Relaxed crystal structures

PdVSe2 (C2/m), relaxed in r2SCAN:
{"group": "C2/m", "cell": {"a": 6.285, "b": 3.854, "c": 5.987, "beta": 92.59}, "sites": [["Pd", "2a", 0, 0, 0], ["V", "2c", 0, 0, 0.5], ["Se", "4i", 0.3346, 0, 0.2652]]}

Pd3V2Se8 (Pbam), relaxed in r2SCAN:
{"group": "Pbam", "cell": {"a": 15.1, "b": 10.747, "c": 3.528}, "sites": [["V", "4h", 0.125, 0.2067, 0.5], ["Pd", "2a", 0, 0, 0], ["Pd", "4g", 0.223, 0.3688, 0], ["Se", "4g", 1.0052, 0.2272, 0], ["Se", "4g", 0.1577, 0.0431, 0], ["Se", "4h", 0.2858, 0.2363, 0.5], ["Se", "4h", 0.1201, 0.4347, 0.5]]}

Pd2VSe4 (Pbam), relaxed in r2SCAN:
{"group": "Pbam", "cell": {"a": 15.503, "b": 10.415, "c": 3.544}, "sites": [["V", "4h", 0.1284, 0.2143, 0.5], ["Pd", "2a", 0, 0, 0], ["Pd", "4g", 0.2258, 0.3774, 0], ["Pd", "2c", 0, 0.5, 0], ["Se", "4g", 0.0106, 0.2415, 0], ["Se", "4g", 0.1541, 0.0459, 0], ["Se", "4h", 0.2836, 0.2381, 0.5], ["Se", "4h", 0.1227, 0.4532, 0.5]]}

PdVSe4 (P-3m1), relaxed in r2SCAN:
{"group": "P-3m1", "cell": {"a": 3.621, "c": 11.321}, "sites": [["V", "1a", 0, 0, 0], ["Pd", "1b", 0, 0, 0.5], ["Se", "2d", "1/3", "2/3", 0.127], ["Se", "2d", "1/3", "2/3", 0.6201]]}

PdVSe4 (P63/mmc), relaxed in r2SCAN:
{"group": "P6_3/mmc", "cell": {"a": 3.578, "c": 23.101}, "sites": [["V", "2b", 0, 0, 0.25], ["Pd", "2a", 0, 0, 0], ["Se", "4f", "1/3", "2/3", 0.06], ["Se", "4f", "1/3", "2/3", 0.685]]}

PdVSe4 (P-3m1), relaxed in PBEsol:
{"group": "P-3m1", "cell": {"a": 3.578, "c": 10.696}, "sites": [["V", "1a", 0, 0, 0], ["Pd", "1b", 0, 0, 0.5], ["Se", "2d", "1/3", "2/3", 0.1341], ["Se", "2d", "1/3", "2/3", 0.6274]]}

PdVSe4 (R-3m), relaxed in r2SCAN:
{"group": "R-3m", "cell": {"a": 3.57, "c": 37.224}, "sites": [["V", "3a", 0, 0, 0], ["Pd", "3b", 0, 0, 0.5], ["Se", "6c", 0, 0, 0.373], ["Se", "6c", 0, 0, 0.1291]]}

Co6Pd3Se8 (R-3m), relaxed in r2SCAN:
{"group": "R-3m", "cell": {"a": 7.641, "c": 18.878}, "sites": [["Pd", "3b", 0, 0, 0.5], ["Pd", "6c", 0, 0, 0.1281], ["Co", "18h", 0.8361, 0.1639, 0.0407], ["Se", "6c", 0, 0, 0.259], ["Se", "18h", 0.1757, 0.8243, 0.0821]]}

CoPdSe2 (P42/mmc), relaxed in PBEsol:
{"group": "P4_2/mmc", "cell": {"a": 3.716, "c": 11.566}, "sites": [["Co", "2e", 0, 0, 0.25], ["Pd", "2b", 0.5, 0.5, 0], ["Se", "4i", 0, 0.5, 0.1376]]}

Pd2VSe6 (P-3m1), relaxed in r2SCAN:
{"group": "P-3m1", "cell": {"a": 3.626, "c": 18.01}, "sites": [["V", "1a", 0, 0, 0], ["Pd", "2d", "1/3", "2/3", 0.3331], ["Se", "2d", "1/3", "2/3", 0.0804], ["Se", "2c", 0, 0, 0.2576], ["Se", "2d", "1/3", "2/3", 0.5913]]}
